Relaxed crystal structures

RbK3Pd2C4 (P3m1), relaxed in r2SCAN+rVV10:
{"group": "P3m1", "cell": {"a": 5.137, "c": 10.513}, "sites": [["Rb", "1b", "1/3", "2/3", 0.139], ["K", "1b", "1/3", "2/3", 0.6382], ["K", "1c", "2/3", "1/3", 0.3571], ["K", "1c", "2/3", "1/3", 0.8531], ["Pd", "1a", 0, 0, -0.004], ["Pd", "1a", 0, 0, 0.497], ["C", "1a", 0, 0, 0.1872], ["C", "1a", 0, 0, 0.3071], ["C", "1a", 0, 0, 0.6866], ["C", "1a", 0, 0, 0.8067]]}

RbNa3Pd2C4 (P3m1), relaxed in r2SCAN+rVV10:
{"group": "P3m1", "cell": {"a": 4.738, "c": 10.5}, "sites": [["Rb", "1b", "1/3", "2/3", 0.139], ["Na", "1b", "1/3", "2/3", 0.6381], ["Na", "1c", "2/3", "1/3", 0.3744], ["Na", "1c", "2/3", "1/3", 0.8544], ["Pd", "1a", 0, 0, -0.0027], ["Pd", "1a", 0, 0, 0.5019], ["C", "1a", 0, 0, 0.1928], ["C", "1a", 0, 0, 0.3126], ["C", "1a", 0, 0, 0.6901], ["C", "1a", 0, 0, 0.8105]]}

RbPdCN (P4mm), relaxed in r2SCAN+rVV10:
{"group": "P4mm", "cell": {"a": 4.342, "c": 5.064}, "sites": [["Rb", "1b", 0.5, 0.5, 0.52], ["Pd", "1a", 0, 0, -0.0745], ["C", "1a", 0, 0, 0.2969], ["N", "1a", 0, 0, 0.5306]]}

Rb2PdC4 (P-3m1), relaxed in r2SCAN+rVV10:
{"group": "P-3m1", "cell": {"a": 5.286, "c": 7.785}, "sites": [["Rb", "2d", "1/3", "2/3", 0.2274], ["Pd", "1a", 0, 0, 0], ["C", "2c", 0, 0, 0.2522], ["C", "2c", 0, 0, 0.4129]]}

Rb2PdCl4 (P4/mmm), relaxed in r2SCAN+rVV10:
{"group": "P4/mmm", "cell": {"a": 7.17, "c": 4.263}, "sites": [["Rb", "2e", 0, 0.5, 0.5], ["Pd", "1a", 0, 0, 0], ["Cl", "4j", 0.2287, 0.2287, 0]]}

RbK3Pd2C4 (Pm), relaxed in r2SCAN+rVV10:
{"group": "Pm", "cell": {"a": 8.898, "b": 5.13, "c": 5.256, "beta": 90.03}, "sites": [["Rb", "1a", 0.339, 0, 0.283], ["K", "1a", 0.6734, 0, 0.712], ["K", "1b", 0.8397, 0.5, 0.2827], ["K", "1b", 0.1721, 0.5, 0.719], ["Pd", "1a", 0.0011, 0, -0.001], ["Pd", "1b", 0.5115, 0.5, -0.0039], ["C", "1a", -0.0006, 0, 0.3795], ["C", "1a", 0.0022, 0, 0.6195], ["C", "1b", 0.5134, 0.5, 0.3771], ["C", "1b", 0.5104, 0.5, 0.6169]]}

RbK3Pd2C4 (Pm), relaxed in r2SCAN+rVV10:
{"group": "Pm", "cell": {"a": 9.021, "b": 5.084, "c": 5.259, "beta": 89.52}, "sites": [["Rb", "1a", 0.341, 0, 0.235], ["K", "1a", 0.6748, 0, 0.798], ["K", "1b", 0.8419, 0.5, 0.2977], ["K", "1b", 0.1718, 0.5, 0.7333], ["Pd", "1a", 0.0036, 0, 0.0173], ["Pd", "1b", 0.5127, 0.5, 0.5205], ["C", "1a", 0.0037, 0, 0.3978], ["C", "1a", 0.0028, 0, 0.6377], ["C", "1b", 0.5105, 0.5, 0.8998], ["C", "1b", 0.5174, 0.5, 0.1393]]}
